Relaxed structures: R-3m B13C2(0001) on Fm-3m Al(111)

1 cell of B13C2(0001) on 4 of Al(111), with [2-1-10] along [10-1]; the film is strained by −0.3% and −0.3% in the plane and +0.3% along its normal. The learned potential PET-MAD placed the film on the substrate, for up to three pairs of terminations. DFT then relaxed up to 6 Å on each side of the interface, with the rest of the substrate held and the rest of the film rigid, and the same atoms of each slab alone.

The interface (24 Al, 39 B and 6 C atoms), relaxed in r2SCAN+rVV10:
69
Lattice="5.6254 0 0 -2.8127 4.8717 0 0 0 38.4" pbc="T T F"
Al 1.405 0.803 7.11
Al 4.217 0.803 7.11
Al -0.002 3.239 7.11
Al 2.811 3.239 7.11
Al 0.002 1.62 9.428
Al 2.814 1.62 9.428
Al -1.405 4.056 9.428
Al 1.408 4.056 9.428
Al 0 0 11.725
Al 2.813 0 11.725
Al -1.406 2.436 11.725
Al 1.406 2.436 11.725
Al 1.406 0.812 14.021
Al 4.219 0.812 14.021
Al 0 3.248 14.021
Al 2.813 3.248 14.021
Al 0.003 1.645 16.342
Al 2.775 1.645 16.335
Al 1.389 4.046 16.343
Al -1.428 4.073 16.349
Al 2.885 0.062 18.567
Al 5.517 0.064 18.566
Al 4.203 2.348 18.56
Al 1.391 2.446 18.862
B 1.39 0.258 20.166
B -0.504 3.536 20.163
B 3.282 3.535 20.165
C 4.203 0.819 20.734
B 2.876 0.052 21.158
B 5.53 0.053 21.158
B 4.203 2.351 21.158
B 1.39 0.87 21.797
B 0.029 3.228 21.795
B 2.751 3.229 21.796
C 1.39 2.442 22.089
B -1.423 3.007 22.856
B -2.341 4.598 22.857
B -0.505 4.595 22.856
B 1.39 2.442 23.542
B 3.302 0.295 24.159
B 5.109 0.297 24.161
B 4.201 1.859 24.159
C 1.388 2.442 24.956
B 2.753 1.647 25.233
B 0.018 1.658 25.235
B 1.393 4.022 25.233
B -1.431 2.487 25.841
B -2.789 4.862 25.84
B -0.055 4.851 25.839
C -1.425 4.066 26.12
B -0.52 1.335 26.91
B 3.301 1.346 26.908
B 1.383 4.646 26.906
B -1.335 4.014 27.537
B 2.282 1.928 28.162
B 0.486 1.881 28.262
B 1.42 3.502 28.26
C -1.328 4.01 28.979
B 1.413 0.705 29.23
B 2.903 3.292 29.23
B 0.005 3.237 29.377
B 2.931 1.553 29.651
B -0.007 1.501 30.01
B 1.504 4.121 30.01
C 4.215 0.809 30.366
B 0.772 2.8 30.831
B 1.573 1.338 30.893
B 2.435 2.833 30.895
B 3.198 1.396 31.355

The strained slab of R-3m B13C2(0001) alone (39 B and 6 C atoms), relaxed in r2SCAN+rVV10:
45
Lattice="5.6254 0 0 -2.8127 4.8717 0 0 0 25.6" pbc="T T F"
B 1.406 0.117 7.24
B -0.602 3.594 7.235
B 3.413 3.594 7.235
C 4.218 0.809 8.016
B 2.885 0.039 8.147
B 5.552 0.04 8.147
B 4.218 2.349 8.142
B 1.406 0.888 8.787
B 0.067 3.205 8.78
B 2.744 3.206 8.779
C 1.406 2.434 9.102
B -1.408 2.987 9.838
B -2.331 4.588 9.841
B -0.483 4.587 9.841
B 1.408 2.445 10.551
B 3.312 0.28 11.166
B 5.129 0.283 11.169
B 4.216 1.855 11.166
C 1.403 2.431 11.965
B 0.033 1.647 12.244
B 2.768 1.636 12.242
B 1.408 4.011 12.242
B -1.416 2.476 12.849
B -0.039 4.84 12.848
B -2.773 4.85 12.848
C -1.409 4.055 13.129
B -0.504 1.324 13.919
B 3.317 1.335 13.917
B 1.399 4.635 13.915
B -1.319 4.003 14.546
B 2.298 1.917 15.171
B 0.502 1.87 15.271
B 1.436 3.491 15.269
C -1.312 3.999 15.988
B 1.428 0.694 16.239
B 2.919 3.281 16.239
B 0.021 3.226 16.386
B 2.947 1.542 16.66
B 0.008 1.49 17.019
B 1.52 4.11 17.019
C 4.231 0.798 17.375
B 0.788 2.789 17.84
B 1.589 1.327 17.901
B 2.451 2.821 17.904
B 3.214 1.385 18.364

The interface (24 Al, 39 B and 6 C atoms), relaxed in r2SCAN+rVV10:
69
Lattice="5.6254 0 0 -2.8127 4.8717 0 0 0 38.4" pbc="T T F"
Al 1.405 0.803 7.062
Al 4.217 0.803 7.062
Al -0.002 3.239 7.062
Al 2.811 3.239 7.062
Al 0.002 1.62 9.38
Al 2.814 1.62 9.38
Al -1.405 4.056 9.38
Al 1.408 4.056 9.38
Al 0 0 11.677
Al 2.813 0 11.677
Al -1.406 2.436 11.677
Al 1.406 2.436 11.677
Al 1.406 0.812 13.973
Al 4.219 0.812 13.973
Al 0 3.248 13.973
Al 2.813 3.248 13.973
Al -0.008 1.649 16.23
Al -1.43 4.098 16.295
Al 1.413 4.09 16.296
Al 2.8 1.665 16.353
Al 2.799 0.004 18.535
Al -1.352 2.513 18.639
Al 1.326 2.505 18.638
Al -0.01 0.076 18.66
B 2.801 3.338 20.14
B 2.803 0.421 20.657
B 1.915 1.916 20.744
B 3.684 1.92 20.745
C 2.8 4.556 21.277
B 1.322 0.488 21.648
B 4.279 0.49 21.648
B 2.799 3.054 21.874
B -0.012 4.533 22.252
B 1.325 2.149 22.373
B 4.275 2.149 22.375
C -0.013 2.979 22.626
B 1.867 0.765 23.372
B 3.732 0.764 23.372
B 2.8 2.307 23.462
B -0.013 2.975 24.077
B 0.893 0.179 24.694
B 4.707 0.176 24.693
B 2.803 3.49 24.716
C -0.013 2.907 25.495
B -0.019 1.327 25.773
B -1.377 3.701 25.774
B 1.358 3.693 25.772
B 1.43 0.499 26.38
B 4.165 0.489 26.378
B 2.807 2.861 26.379
C 2.801 1.283 26.659
B -0.015 0.712 27.462
B -1.913 4.008 27.463
B 1.891 4.003 27.46
B 2.801 1.307 28.074
B -0.013 1.85 28.787
B -0.929 3.439 28.785
B 0.903 3.438 28.783
C 2.801 1.292 29.516
B 1.46 2.061 29.846
B 4.139 2.064 29.845
B -0.014 4.614 29.833
B -0.012 1.197 30.478
B -1.498 3.771 30.471
B 1.474 3.77 30.473
C 2.799 4.538 30.584
B -0.827 2.446 31.387
B 0.804 2.444 31.387
B -0.012 3.855 31.375

The strained slab of R-3m B13C2(0001) alone (39 B and 6 C atoms), relaxed in r2SCAN+rVV10:
45
Lattice="5.6254 0 0 -2.8127 4.8717 0 0 0 25.6" pbc="T T F"
B 2.803 3.426 7.222
B 1.935 2.01 7.69
B 3.669 2.01 7.69
B 2.802 0.593 7.771
C 2.802 4.602 8.194
B 1.293 0.565 8.575
B 4.311 0.565 8.575
B 2.803 3.087 8.899
B -0.011 4.593 9.225
B 1.311 2.208 9.349
B 4.294 2.208 9.349
C -0.01 3.05 9.608
B 1.877 0.835 10.339
B 3.727 0.834 10.339
B 2.803 2.376 10.427
B -0.011 3.044 11.055
B 0.885 0.243 11.671
B 4.719 0.239 11.67
B 2.805 3.548 11.697
C -0.011 2.974 12.472
B -0.017 1.394 12.749
B 1.36 3.759 12.749
B -1.374 3.768 12.751
B 1.432 0.566 13.357
B 4.167 0.555 13.355
B 2.809 2.928 13.356
C 2.803 1.35 13.636
B -0.013 0.779 14.439
B -1.911 4.075 14.44
B 1.894 4.07 14.437
B 2.803 1.374 15.051
B -0.011 1.917 15.764
B -0.927 3.506 15.762
B 0.905 3.504 15.76
C 2.803 1.359 16.493
B 1.462 2.128 16.823
B 4.141 2.131 16.822
B -0.012 4.681 16.809
B -1.496 3.838 17.448
B 1.476 3.837 17.45
B -0.01 1.264 17.454
C 2.801 4.605 17.561
B -0.825 2.513 18.363
B 0.806 2.511 18.364
B -0.009 3.922 18.352

The interface (24 Al, 39 B and 6 C atoms), relaxed in r2SCAN+rVV10:
69
Lattice="5.6254 0 0 -2.8127 4.8717 0 0 0 38.4" pbc="T T F"
Al 1.405 0.803 7.117
Al 4.217 0.803 7.117
Al -0.002 3.239 7.117
Al 2.811 3.239 7.117
Al 0.002 1.62 9.435
Al 2.814 1.62 9.435
Al -1.405 4.056 9.435
Al 1.408 4.056 9.435
Al 0 0 11.732
Al 2.813 0 11.732
Al -1.406 2.436 11.732
Al 1.406 2.436 11.732
Al 1.406 0.812 14.028
Al 4.219 0.812 14.028
Al 0 3.248 14.028
Al 2.813 3.248 14.028
Al 2.761 1.649 16.335
Al -0.001 1.657 16.325
Al 1.377 4.039 16.323
Al -1.418 4.062 16.363
Al 5.567 0.025 18.527
Al 2.851 0.047 18.604
Al 4.182 2.371 18.607
Al 1.339 2.438 19.327
B 1.391 0.211 20.302
B -0.488 3.532 20.28
B 3.328 3.576 20.294
B 5.351 0.047 21.201
B 1.508 1.351 21.567
B 0.568 2.913 21.581
B 2.405 2.915 21.576
C 4.405 0.712 22.154
B 3.042 1.504 22.52
B 0.109 1.536 22.627
B 1.534 4.018 22.638
B 1.585 0.7 23.241
B 0.093 3.193 23.258
B 3.007 3.16 23.255
C -1.268 3.988 23.516
B 0.664 1.822 24.309
B 2.504 1.808 24.285
B 1.571 3.391 24.314
B -1.24 3.967 24.964
B -0.326 1.235 25.608
B 3.487 1.25 25.613
B 1.562 4.542 25.611
C -1.239 3.967 26.401
B -1.245 2.387 26.679
B -2.603 4.762 26.68
B 0.132 4.753 26.678
B 2.939 1.549 27.284
B 0.204 1.559 27.286
B 1.581 3.922 27.285
C 1.573 2.344 27.665
B 3.505 0.208 28.327
B 5.275 0.212 28.33
B 4.385 1.738 28.327
B 1.567 2.356 29.131
B -1.237 2.946 29.562
B -2.116 4.468 29.562
B -0.356 4.468 29.56
B 1.578 0.741 30.617
C 1.58 2.333 30.603
B 0.199 3.134 30.612
B 2.962 3.135 30.619
B -1.233 2.196 31.081
B -2.764 4.841 31.088
B 0.299 4.845 31.077
C 4.392 0.714 31.404

The strained slab of R-3m B13C2(0001) alone (39 B and 6 C atoms), relaxed in r2SCAN+rVV10:
45
Lattice="5.6254 0 0 -2.8127 4.8717 0 0 0 24" pbc="T T F"
B 1.266 0.111 6.545
B 3.323 3.649 6.519
B -0.662 3.579 6.812
B 5.295 0.093 7.193
B 1.558 1.328 7.609
B 2.412 2.813 7.612
B 0.597 2.861 7.638
C 4.415 0.659 8.252
B 3.055 1.448 8.611
B 0.121 1.469 8.72
B 1.565 3.974 8.728
B 1.595 0.653 9.303
B 0.113 3.141 9.334
B 3.012 3.107 9.31
C -1.257 3.936 9.579
B 0.689 1.771 10.387
B 2.509 1.76 10.355
B 1.589 3.328 10.392
B -1.234 3.921 11.029
B -0.321 1.189 11.673
B 3.492 1.205 11.678
B 1.567 4.497 11.676
C -1.233 3.921 12.466
B -1.24 2.341 12.744
B -2.597 4.716 12.745
B 0.137 4.707 12.743
B 2.944 1.503 13.349
B 1.586 3.876 13.35
B 0.209 1.513 13.351
C 1.579 2.298 13.73
B 3.51 0.163 14.392
B 5.28 0.166 14.395
B 4.39 1.692 14.392
B 1.572 2.31 15.196
B -1.232 2.9 15.627
B -2.111 4.422 15.627
B -0.351 4.422 15.625
B 1.583 0.695 16.682
C 1.585 2.287 16.668
B 0.205 3.088 16.677
B 2.967 3.09 16.684
B -1.228 2.15 17.146
B 0.305 4.799 17.142
B -2.758 4.795 17.153
C 4.397 0.668 17.469
